Relaxed crystal structures

SrRhO3 (Pnma), relaxed in r2SCAN:
{"group": "Pnma", "cell": {"a": 5.568, "b": 7.85, "c": 5.554}, "sites": [["Sr", "4c", 0.0357, 0.25, 0.4942], ["Rh", "4a", 0, 0, 0], ["O", "4c", 0.4881, 0.25, 0.5699], ["O", "8d", 0.2096, 0.5361, 0.7096]]}

Sr3Ru2O7 (I4/mmm), relaxed in r2SCAN:
{"group": "I4/mmm", "cell": {"a": 3.943, "c": 20.279}, "sites": [["Sr", "2a", 0, 0, 0], ["Sr", "4e", 0, 0, 0.1838], ["Ru", "4e", 0, 0, 0.4024], ["O", "2b", 0, 0, 0.5], ["O", "4e", 0, 0, 0.3043], ["O", "8g", 0, 0.5, 0.0965]]}

Sr4RhO6 (R-3c), relaxed in r2SCAN:
{"group": "R-3c", "cell": {"a": 9.725, "c": 11.852}, "sites": [["Sr", "6a", 0, 0, 0.25], ["Sr", "18e", 0.3677, 0, 0.25], ["Rh", "6b", 0, 0, 0], ["O", "36f", 0.0267, 0.1842, 0.4009]]}

Sr2CoO4 (I4/mmm), relaxed in r2SCAN:
{"group": "I4/mmm", "cell": {"a": 3.809, "c": 12.338}, "sites": [["Sr", "4e", 0, 0, 0.3579], ["Co", "2a", 0, 0, 0], ["O", "4c", 0, 0.5, 0], ["O", "4e", 0, 0, 0.1552]]}

Sr2FeO4 (I4/mmm), relaxed in r2SCAN:
{"group": "I4/mmm", "cell": {"a": 3.839, "c": 12.362}, "sites": [["Sr", "4e", 0, 0, 0.3577], ["Fe", "2a", 0, 0, 0], ["O", "4c", 0, 0.5, 0], ["O", "4e", 0, 0, 0.1555]]}

Sr2CoOsO6 (I4/m), relaxed in r2SCAN:
{"group": "I4/m", "cell": {"a": 5.485, "c": 8.049}, "sites": [["Sr", "4d", 0, 0.5, 0.25], ["Co", "2a", 0, 0, 0], ["Os", "2b", 0, 0, 0.5], ["O", "4e", 0, 0, 0.2593], ["O", "8h", 0.2223, 0.2831, 0]]}

Sr2MgOsO6 (I4/m), relaxed in r2SCAN:
{"group": "I4/m", "cell": {"a": 5.547, "c": 7.927}, "sites": [["Sr", "4d", 0, 0.5, 0.25], ["Mg", "2a", 0, 0, 0], ["Os", "2b", 0, 0, 0.5], ["O", "4e", 0, 0, 0.2577], ["O", "8h", 0.2291, 0.2863, 0]]}

Sr2MgOsO6 (I4/m), relaxed in HSE06:
{"group": "I4/m", "cell": {"a": 5.491, "c": 8.089}, "sites": [["Sr", "4d", 0, 0.5, 0.25], ["Mg", "2a", 0, 0, 0], ["Os", "2b", 0, 0, 0.5], ["O", "4e", 0, 0, 0.2581], ["O", "8h", 0.2224, 0.2993, 0]]}

Sr2MgReO6 (C2/m), relaxed in r2SCAN:
{"group": "C2/m", "cell": {"a": 9.65, "b": 5.553, "c": 5.599, "beta": 125.41}, "sites": [["Sr", "4i", 0.25, 0, 0.7493], ["Mg", "2a", 0, 0, 0], ["Re", "2d", 0, 0.5, 0.5], ["O", "4i", 0.2583, 0, 0.2188], ["O", "8j", 0.0201, 0.2582, 0.2785]]}

Sr3CaIrO6 (R-3c), relaxed in r2SCAN:
{"group": "R-3c", "cell": {"a": 9.742, "c": 11.456}, "sites": [["Sr", "18e", 0.3638, 0, 0.25], ["Ca", "6a", 0, 0, 0.25], ["Ir", "6b", 0, 0, 0], ["O", "36f", 0.0238, 0.1797, 0.3945]]}
